Relaxed structures from a DFT study of interstitial H at the threading mixed (a+c) dislocation in GaN (P63mc)

They can include metastable forms and reference structures, such as a clean host or a free molecule. Learned potentials proposed many of the starting structures, and made any amorphous part.

The defect in the dipole's cell (Ga336HN336, charge +1), relaxed in r2SCAN:
673
Lattice="19.2073 -19.3712 2.4399 18.9034 19.3712 -3.2153 0 0 10.3674" pbc="T T T"
N 16.956 11.992 -1.871
N 21.714 9.214 -1.776
N 20.17 11.984 -1.76
N 23.338 11.995 -1.794
N 15.475 14.84 -1.819
N 18.725 14.768 -1.663
Ga 13.68 10.154 -1.555
N 21.919 14.762 -1.639
Ga 28.036 7.48 -1.486
Ga 26.449 10.172 -1.365
N 20.623 17.536 -1.435
N 17.447 17.571 -1.449
Ga 16.896 10.113 -1.28
Ga 15.341 12.938 -1.324
Ga 24.917 7.426 -1.194
Ga 20.118 10.131 -1.151
Ga 23.302 10.159 -1.178
Ga 24.937 12.918 -1.185
Ga 26.618 4.718 -1.112
Ga 18.551 7.348 -1.143
Ga 21.762 7.388 -1.084
Ga 18.576 12.896 -1.132
Ga 21.776 12.906 -1.091
Ga 17.157 15.696 -1.007
Ga 20.339 4.613 -0.913
Ga 23.514 4.649 -0.935
Ga 20.36 15.671 -0.942
Ga 28.59 2.102 -0.81
Ga 25.453 1.916 -0.692
Ga 19.082 18.452 -0.718
Ga 35.32 0.985 -0.649
Ga 32.205 1.233 -0.615
Ga 19.141 1.824 -0.624
Ga 22.3 1.868 -0.631
Ga 30.292 -0.513 -0.499
Ga 24.215 -0.889 -0.325
Ga 27.346 -0.804 -0.347
N 7.075 4.639 -0.283
N 32.608 4.825 -0.324
Ga 12.847 0.539 -0.128
Ga 34.18 3.794 -0.096
N 10.35 4.573 -0.115
N 8.86 7.394 -0.066
Ga 26.212 -3.635 0.016
Ga 9.877 0.84 0.028
Ga 3.559 0.918 0.047
Ga 6.726 0.911 0.036
N 31.323 -4.401 0.126
N 10.524 10.204 0.096
Ga 29.492 -3.583 0.238
N 12.119 7.321 0.216
Ga 16.795 -3.792 0.318
Ga 5.44 3.694 0.261
Ga 8.65 3.662 0.328
N 29.565 4.825 0.343
N 13.714 4.406 0.399
N 13.723 10.175 0.418
Ga 7.209 6.466 0.452
N 27.99 7.477 0.457
Ga 11.924 3.572 0.554
Ga 10.427 6.409 0.637
N 15.331 7.279 0.588
N 26.408 10.186 0.58
N 15.376 12.964 0.643
Ga 31.277 -6.309 0.728
N 12.203 -4.76 0.728
N 16.919 10.12 0.686
Ga 15.401 -6.572 0.838
Ga 31.221 4.141 0.77
N 26.608 4.69 0.83
N 18.57 7.329 0.821
N 24.9 7.418 0.752
N 20.118 10.134 0.807
N 23.282 10.167 0.772
N 18.573 12.917 0.828
N 24.894 12.948 0.764
N 10.641 -7.422 0.889
N 17.133 4.503 0.926
Ga 29.615 6.637 0.947
N 21.766 7.374 0.87
Ga 12.082 9.198 0.863
N 21.75 12.928 0.862
N 33.477 -1.663 0.997
N 20.369 4.581 1.047
N 23.532 4.622 1.016
Ga 13.674 6.283 1.014
N 17.132 15.727 0.955
N 20.321 15.704 1.015
Ga 13.849 -9.244 1.084
N 28.644 2.02 1.136
Ga 28.02 9.286 1.077
Ga 13.699 12.043 1.069
N 7.549 -7.382 1.237
Ga 13.845 -4.049 1.188
Ga 33.123 -3.551 1.241
Ga 15.28 9.167 1.185
N 19.034 18.492 1.236
Ga 12.275 -6.57 1.339
N 9.221 -4.66 1.266
N 35.34 1.031 1.312
N 32.224 1.329 1.308
N 19.171 1.78 1.335
N 22.335 1.834 1.325
N 25.495 1.876 1.264
Ga 26.508 6.537 1.33
Ga 24.881 9.252 1.347
Ga 16.939 11.974 1.345
N 30.292 -0.547 1.413
N 16.013 1.634 1.351
Ga 28.21 3.852 1.444
Ga 16.956 6.397 1.402
Ga 18.514 9.196 1.401
Ga 23.341 11.993 1.44
Ga 15.461 14.787 1.388
Ga 10.689 -9.219 1.511
N 6.156 -4.606 1.493
Ga 20.195 6.45 1.548
Ga 23.377 6.481 1.523
Ga 21.72 9.225 1.455
Ga 20.16 11.975 1.466
N 11.197 -1.98 1.562
N 24.246 -0.925 1.629
N 27.371 -0.854 1.6
Ga 15.612 3.506 1.589
Ga 18.705 14.743 1.558
Ga 21.902 14.746 1.59
N 8.052 -1.847 1.681
N 14.762 -1.367 1.702
N 17.906 -1.057 1.722
N 21.086 -0.964 1.661
Ga 35.145 -0.852 1.734
Ga 18.815 3.652 1.744
Ga 25.143 3.738 1.687
Ga 9.16 -6.495 1.782
Ga 10.827 -3.817 1.849
N 4.889 -1.831 1.756
N 12.831 0.571 1.801
Ga 22.002 3.7 1.77
N 34.153 3.865 1.834
Ga 17.427 17.534 1.775
Ga 20.598 17.512 1.791
N 23.038 -3.711 1.942
Ga 32.109 -0.587 1.868
N 19.879 -3.747 2.02
N 26.244 -3.674 1.977
N 3.584 0.943 2.002
N 6.75 0.94 1.99
N 9.893 0.884 1.98
Ga 23.965 0.95 2.043
Ga 27.145 1.035 1.973
Ga 30.329 1.458 1.987
N 23.065 -14.726 2.122
Ga 7.762 -3.705 2.132
Ga 17.671 0.83 2.103
Ga 20.806 0.911 2.077
Ga 33.845 2.018 2.121
N 19.897 -14.719 2.192
N 21.628 -6.485 2.189
N 24.82 -6.46 2.168
N 29.505 -3.567 2.176
Ga 14.653 0.577 2.248
N 5.465 3.719 2.219
N 21.631 -11.979 2.271
N 24.827 -11.97 2.25
N 23.272 -9.225 2.26
N 26.488 -9.2 2.317
N 28.058 -6.405 2.317
N 16.774 -3.878 2.255
Ga 4.628 -3.691 2.251
Ga 29.027 -1.682 2.328
N 8.682 3.698 2.291
N 16.785 -14.649 2.396
N 18.479 -11.961 2.439
N 20.098 -9.242 2.362
N 18.48 -6.531 2.375
Ga 19.556 -1.882 2.438
Ga 22.715 -1.84 2.381
Ga 25.874 -1.793 2.37
Ga 12.875 -1.397 2.405
Ga 9.701 -1.001 2.383
Ga 6.516 -0.93 2.448
N 7.231 6.487 2.412
Ga 19.595 -18.45 2.519
Ga 16.391 -2.032 2.532
Ga 3.344 -0.924 2.485
N 11.959 3.596 2.513
N 16.946 -9.242 2.627
N 31.101 3.742 2.567
N 10.463 6.429 2.604
Ga 21.474 -15.684 2.723
N 31.344 -6.299 2.704
Ga 21.494 -4.621 2.688
Ga 24.668 -4.586 2.662
Ga 11.56 1.699 2.712
Ga 2.037 1.847 2.731
Ga 5.206 1.85 2.708
Ga 8.38 1.817 2.722
Ga 18.34 -15.672 2.842
N 15.348 -11.913 2.767
Ga 23.239 -7.371 2.842
N 15.343 -6.552 2.777
Ga 27.92 -4.506 2.784
N 12.118 9.194 2.835
Ga 20.065 -12.915 2.945
Ga 23.223 -12.908 2.852
Ga 21.699 -10.151 2.939
Ga 24.874 -10.128 2.91
Ga 26.441 -7.333 2.896
Ga 18.391 -4.676 2.86
Ga 7.097 4.612 2.939
Ga 32.695 4.696 2.923
N 29.564 6.52 2.879
Ga 28.084 -10.118 3.033
N 13.792 -9.228 3.024
Ga 20.092 -7.405 2.953
N 13.727 -3.774 3.007
N 13.736 6.296 2.992
N 27.977 9.236 3.018
N 13.719 12.061 3.043
Ga 18.558 -10.153 3.125
Ga 29.676 -7.281 3.135
Ga 10.357 4.529 3.098
Ga 16.945 -12.871 3.191
N 12.21 -11.882 3.233
Ga 16.973 -7.426 3.241
N 33.118 -3.534 3.198
Ga 8.85 7.375 3.151
N 15.31 9.168 3.157
N 12.214 -6.52 3.279
Ga 15.318 -4.713 3.332
N 26.459 6.487 3.273
N 24.856 9.231 3.293
Ga 10.489 10.186 3.308
N 16.958 11.99 3.312
Ga 31.371 -4.443 3.357
N 28.129 3.758 3.378
N 16.982 6.378 3.368
Ga 12.08 7.292 3.426
N 18.529 9.193 3.363
N 21.714 9.215 3.408
N 20.17 11.986 3.424
N 23.338 11.995 3.39
N 15.485 14.831 3.359
Ga 15.424 -10.12 3.462
N 10.637 -9.199 3.452
N 15.542 3.52 3.524
N 20.186 6.426 3.505
N 23.346 6.448 3.474
N 18.723 14.773 3.521
N 21.918 14.764 3.545
Ga 13.852 -12.76 3.637
N 25.084 3.683 3.635
Ga 13.756 4.415 3.637
Ga 29.756 4.723 3.593
Ga 13.68 10.154 3.628
Ga 13.842 -7.431 3.678
N 9.102 -6.459 3.726
N 35.099 -0.818 3.687
N 18.773 3.622 3.702
N 21.955 3.657 3.724
Ga 28.056 7.443 3.702
N 20.617 17.539 3.748
N 17.431 17.583 3.737
N 10.732 -3.736 3.785
N 32.092 -0.554 3.807
Ga 15.298 7.284 3.798
Ga 26.456 10.161 3.82
Ga 12.27 -10.087 3.888
N 27.069 0.971 3.932
N 30.234 1.311 3.909
Ga 16.898 10.111 3.904
Ga 15.344 12.931 3.86
Ga 12.349 -4.719 3.974
N 20.752 0.861 4.03
N 23.901 0.895 3.998
Ga 18.552 7.348 4.041
Ga 24.921 7.425 3.991
Ga 20.118 10.132 4.033
Ga 23.304 10.158 4.006
Ga 24.94 12.915 3.999
Ga 10.708 -7.406 4.135
N 7.696 -3.657 4.078
N 17.622 0.789 4.052
N 33.827 2.097 4.068
Ga 17.087 4.554 4.139
Ga 26.632 4.719 4.074
Ga 21.763 7.388 4.099
Ga 18.576 12.898 4.051
Ga 21.776 12.907 4.092
N 4.575 -3.652 4.202
Ga 33.463 -1.737 4.188
N 14.615 0.55 4.181
Ga 23.517 4.649 4.249
Ga 17.155 15.702 4.179
Ga 20.359 15.673 4.242
N 22.666 -1.892 4.335
N 25.83 -1.851 4.326
N 28.962 -1.773 4.291
N 12.821 -1.324 4.341
N 9.641 -0.95 4.343
Ga 20.34 4.613 4.271
N 19.506 -1.937 4.393
N 3.289 -0.883 4.439
N 6.456 -0.884 4.404
Ga 28.565 2.085 4.374
N 19.616 -18.42 4.476
Ga 7.575 -7.382 4.48
Ga 9.251 -4.686 4.511
N 16.389 -2.111 4.483
Ga 35.31 0.977 4.542
Ga 32.142 1.32 4.482
Ga 25.447 1.914 4.485
Ga 19.076 18.454 4.467
N 21.444 -4.662 4.64
N 24.642 -4.621 4.622
Ga 30.317 -0.54 4.608
Ga 15.986 1.711 4.574
Ga 19.14 1.824 4.56
Ga 22.297 1.867 4.551
N 21.491 -15.662 4.676
Ga 6.15 -4.621 4.729
N 11.496 1.783 4.67
N 1.982 1.886 4.685
N 5.158 1.889 4.664
N 8.338 1.865 4.679
N 18.344 -15.643 4.79
N 23.231 -12.892 4.806
N 23.22 -7.387 4.797
N 18.314 -4.736 4.804
N 27.915 -4.558 4.754
Ga 11.145 -2.068 4.796
Ga 27.351 -0.809 4.828
N 20.056 -12.9 4.894
N 21.683 -10.15 4.89
N 24.88 -10.124 4.867
N 20.046 -7.426 4.9
N 26.447 -7.347 4.86
Ga 8.021 -1.881 4.907
Ga 14.732 -1.283 4.94
Ga 17.883 -0.995 4.944
Ga 21.057 -0.925 4.887
Ga 24.215 -0.889 4.857
N 7.075 4.639 4.901
N 32.571 4.781 4.857
N 28.109 -10.115 4.999
Ga 4.862 -1.854 4.984
N 16.913 -12.856 5.131
N 18.519 -10.156 5.069
N 29.716 -7.292 5.109
Ga 12.847 0.539 5.056
Ga 34.185 3.813 5.07
N 10.35 4.573 5.069
N 8.86 7.394 5.118
Ga 18.084 -17.504 5.24
N 16.902 -7.463 5.184
Ga 23.009 -3.679 5.169
Ga 26.209 -3.638 5.198
Ga 9.877 0.841 5.212
Ga 3.558 0.918 5.231
Ga 6.725 0.911 5.22
N 15.201 -4.807 5.27
N 31.321 -4.399 5.306
Ga 19.863 -3.708 5.253
N 10.524 10.204 5.279
Ga 19.956 -14.753 5.428
Ga 23.105 -14.752 5.351
N 15.361 -10.151 5.402
Ga 21.625 -6.46 5.421
Ga 24.8 -6.435 5.394
Ga 29.477 -3.573 5.406
Ga 5.44 3.694 5.445
N 12.119 7.321 5.4
Ga 21.662 -11.989 5.504
Ga 24.838 -11.98 5.476
Ga 23.276 -9.216 5.49
Ga 26.473 -9.197 5.539
Ga 28.019 -6.39 5.536
Ga 16.792 -3.795 5.503
Ga 8.65 3.662 5.512
N 29.699 4.686 5.542
Ga 16.868 -14.7 5.633
N 13.773 -12.837 5.57
Ga 20.123 -9.233 5.599
N 13.766 -7.473 5.618
Ga 18.498 -6.503 5.617
N 13.715 4.406 5.583
Ga 7.209 6.466 5.635
N 28.022 7.431 5.639
N 13.724 10.173 5.601
Ga 18.532 -11.979 5.678
Ga 11.924 3.572 5.738
N 12.206 -10.133 5.826
Ga 10.427 6.409 5.821
N 15.331 7.279 5.771
N 26.421 10.169 5.763
N 15.376 12.964 5.828
Ga 16.99 -9.256 5.87
Ga 31.274 -6.309 5.907
N 12.201 -4.767 5.911
N 24.912 7.409 5.937
N 16.92 10.12 5.87
N 24.898 12.941 5.947
Ga 15.412 -11.958 6.018
Ga 15.399 -6.579 6.023
Ga 31.313 3.77 5.96
N 26.635 4.674 6.016
N 18.571 7.329 6.004
Ga 12.082 9.197 6.047
N 20.12 10.134 5.99
N 23.287 10.163 5.956
N 18.573 12.917 6.011
N 21.752 12.927 6.046
N 10.642 -7.434 6.074
N 17.134 4.503 6.11
Ga 29.654 6.539 6.084
N 21.77 7.373 6.054
N 17.131 15.728 6.139
N 33.472 -1.677 6.163
N 20.371 4.581 6.231
N 23.539 4.62 6.2
Ga 13.674 6.283 6.198
N 20.322 15.704 6.199
Ga 13.846 -9.26 6.268
N 31.968 1.869 6.338
N 28.609 1.968 6.333
Ga 28.034 9.253 6.252
Ga 13.701 12.039 6.254
N 7.551 -7.39 6.423
Ga 13.844 -4.057 6.371
Ga 33.117 -3.599 6.39
N 25.48 1.871 6.445
Ga 15.281 9.166 6.369
N 19.036 18.494 6.42
Ga 12.283 -11.922 6.478
Ga 12.275 -6.577 6.524
N 9.222 -4.664 6.45
N 35.263 1.047 6.51
N 16.012 1.634 6.535
N 19.169 1.78 6.519
N 22.331 1.834 6.508
Ga 26.524 6.524 6.512
Ga 24.888 9.245 6.529
Ga 16.939 11.975 6.53
N 30.331 -0.601 6.559
Ga 28.247 3.824 6.607
Ga 16.957 6.397 6.586
Ga 18.515 9.196 6.585
Ga 21.723 9.224 6.638
Ga 20.161 11.975 6.649
Ga 23.343 11.99 6.623
Ga 15.46 14.789 6.576
Ga 10.695 -9.234 6.696
N 6.156 -4.608 6.677
N 11.197 -1.983 6.746
Ga 20.197 6.45 6.732
Ga 23.382 6.48 6.706
Ga 18.706 14.742 6.742
N 21.085 -0.964 6.844
N 24.246 -0.925 6.813
N 27.374 -0.856 6.783
Ga 15.613 3.506 6.772
Ga 21.903 14.745 6.774
N 4.887 -1.831 6.94
N 8.052 -1.849 6.864
N 14.762 -1.366 6.887
N 17.906 -1.057 6.906
Ga 35.129 -0.845 6.925
Ga 18.816 3.652 6.927
Ga 25.152 3.735 6.867
Ga 9.163 -6.501 6.966
Ga 10.827 -3.82 7.033
N 12.83 0.57 6.985
Ga 22.005 3.7 6.953
N 34.14 3.915 7.026
Ga 17.435 17.533 6.96
Ga 20.6 17.512 6.975
N 23.037 -3.712 7.125
Ga 32.05 -0.902 7.125
Ga 30.24 1.263 7.112
N 18.024 -17.46 7.198
N 19.878 -3.747 7.204
N 26.242 -3.677 7.161
N 3.575 0.943 7.187
N 6.747 0.94 7.174
N 9.891 0.883 7.164
Ga 23.955 0.95 7.228
Ga 27.107 1.027 7.167
N 23.065 -14.726 7.306
Ga 7.763 -3.707 7.316
N 29.493 -3.559 7.344
Ga 17.67 0.83 7.287
Ga 20.803 0.911 7.261
Ga 33.763 2.072 7.278
N 19.899 -14.719 7.377
N 24.827 -11.97 7.434
N 23.271 -9.225 7.444
N 21.627 -6.485 7.372
N 24.819 -6.461 7.352
N 16.772 -3.879 7.439
Ga 4.628 -3.692 7.434
Ga 14.652 0.577 7.431
N 5.463 3.718 7.402
N 21.631 -11.978 7.455
N 20.097 -9.241 7.546
N 26.488 -9.201 7.501
N 28.059 -6.405 7.502
Ga 28.995 -1.701 7.526
N 8.681 3.698 7.475
N 16.796 -14.643 7.576
N 18.479 -11.96 7.623
N 18.478 -6.532 7.559
Ga 19.556 -1.882 7.622
Ga 22.715 -1.841 7.564
Ga 25.87 -1.799 7.553
Ga 12.876 -1.399 7.588
Ga 9.701 -1.002 7.567
Ga 6.515 -0.931 7.631
N 7.231 6.487 7.595
Ga 19.593 -18.452 7.704
Ga 16.391 -2.032 7.716
Ga 3.341 -0.924 7.669
N 11.958 3.596 7.697
N 16.941 -9.247 7.811
Ga 24.666 -4.588 7.846
N 10.463 6.429 7.787
Ga 21.474 -15.685 7.907
N 31.345 -6.302 7.886
Ga 21.493 -4.621 7.872
Ga 11.559 1.699 7.896
Ga 2.027 1.847 7.914
Ga 5.202 1.849 7.892
Ga 8.379 1.817 7.906
N 31.082 3.99 7.877
Ga 18.341 -15.673 8.022
Ga 23.223 -12.908 8.036
N 15.339 -11.927 7.957
Ga 23.238 -7.372 8.026
N 15.34 -6.554 7.961
Ga 18.39 -4.677 8.043
Ga 27.92 -4.509 7.968
N 29.547 6.587 8.028
N 12.118 9.194 8.019
Ga 20.065 -12.915 8.128
Ga 21.698 -10.151 8.123
Ga 24.874 -10.128 8.093
Ga 20.091 -7.405 8.136
Ga 26.44 -7.333 8.08
Ga 7.096 4.612 8.123
Ga 32.758 4.841 8.112
Ga 28.084 -10.118 8.217
N 13.786 -9.234 8.207
N 13.725 -3.776 8.189
N 13.736 6.296 8.176
N 27.97 9.259 8.194
N 13.72 12.06 8.226
Ga 18.556 -10.153 8.308
Ga 29.676 -7.283 8.32
H 31.194 3.091 8.334
Ga 10.357 4.529 8.282
Ga 8.85 7.375 8.335
N 15.31 9.168 8.341
Ga 16.945 -12.869 8.374
N 12.21 -11.894 8.411
Ga 16.971 -7.429 8.424
N 33.117 -3.533 8.359
N 12.212 -6.524 8.462
Ga 15.317 -4.714 8.516
N 28.125 3.758 8.547
N 26.46 6.488 8.458
N 18.528 9.194 8.546
N 24.855 9.232 8.476
Ga 10.489 10.186 8.491
Ga 15.417 -10.13 8.641
N 10.639 -9.208 8.636
Ga 31.394 -4.461 8.559
N 16.982 6.378 8.551
Ga 12.08 7.292 8.61
N 15.542 3.52 8.708
N 20.186 6.427 8.689
N 23.345 6.447 8.657
Ga 13.829 -12.812 8.789
N 25.079 3.68 8.815
Ga 13.756 4.415 8.821
Ga 29.632 4.865 8.801
Ga 13.84 -7.436 8.861
N 9.103 -6.463 8.908
N 35.104 -0.814 8.872
N 18.773 3.622 8.885
N 21.954 3.656 8.907
N 10.732 -3.738 8.968
N 32.084 -0.601 8.982
Ga 15.297 7.284 8.982
Ga 12.268 -10.104 9.07
N 27.087 0.981 9.124
N 30.297 1.356 9.07
Ga 12.348 -4.722 9.157
N 17.623 0.79 9.236
N 20.754 0.862 9.214
N 23.907 0.897 9.184
N 33.803 2.095 9.231
Ga 10.707 -7.413 9.317
N 7.697 -3.66 9.261
Ga 17.086 4.554 9.323
N 4.577 -3.655 9.386
Ga 33.495 -1.744 9.421
N 14.615 0.55 9.364
N 22.666 -1.891 9.518
N 25.831 -1.848 9.507
N 28.963 -1.749 9.469
N 12.822 -1.325 9.524
N 9.642 -0.951 9.526
N 19.507 -1.935 9.576
N 3.291 -0.884 9.623
N 6.457 -0.885 9.587
N 19.591 -18.416 9.662
Ga 7.58 -7.393 9.661
Ga 9.252 -4.689 9.694
N 16.39 -2.109 9.666
N 21.446 -4.661 9.824
N 24.645 -4.619 9.806
Ga 15.987 1.711 9.757
N 5.159 1.889 9.847
N 21.486 -15.662 9.86
Ga 6.152 -4.625 9.912
N 27.923 -4.551 9.939
N 11.496 1.783 9.854
N 1.983 1.887 9.867
N 8.338 1.865 9.862
N 18.335 -15.64 9.972
N 23.231 -12.892 9.99
N 23.221 -7.386 9.981
N 26.448 -7.345 10.043
N 18.317 -4.732 9.987
Ga 11.146 -2.07 9.979
N 20.056 -12.9 10.078
N 21.685 -10.149 10.074
N 24.881 -10.124 10.051
N 20.048 -7.423 10.083
Ga 8.022 -1.883 10.091
Ga 14.733 -1.282 10.123
Ga 17.884 -0.993 10.127
Ga 21.058 -0.924 10.071
N 28.11 -10.115 10.183
Ga 4.864 -1.855 10.167
N 16.916 -12.844 10.317
N 18.523 -10.151 10.253
N 29.717 -7.292 10.293
Ga 18.055 -17.496 10.423
N 16.906 -7.452 10.366
Ga 19.865 -3.705 10.436
Ga 23.011 -3.677 10.353
Ga 23.103 -14.753 10.535
N 15.202 -4.8 10.453
Ga 19.953 -14.753 10.611
N 15.368 -10.123 10.582
Ga 21.627 -6.458 10.605
Ga 24.801 -6.434 10.578
N 13.773 -12.759 10.733
Ga 21.663 -11.989 10.688
Ga 24.838 -11.98 10.66
Ga 23.278 -9.215 10.674
Ga 26.474 -9.197 10.723
Ga 28.021 -6.389 10.721
Ga 16.874 -14.686 10.822
Ga 20.126 -9.231 10.783
N 13.767 -7.461 10.801
Ga 18.502 -6.498 10.8
Ga 18.537 -11.973 10.863
N 12.205 -10.106 11.01
Ga 16.998 -9.243 11.052
Ga 15.425 -11.921 11.19
Ga 12.272 -11.885 11.659
N 18.026 -17.454 12.374
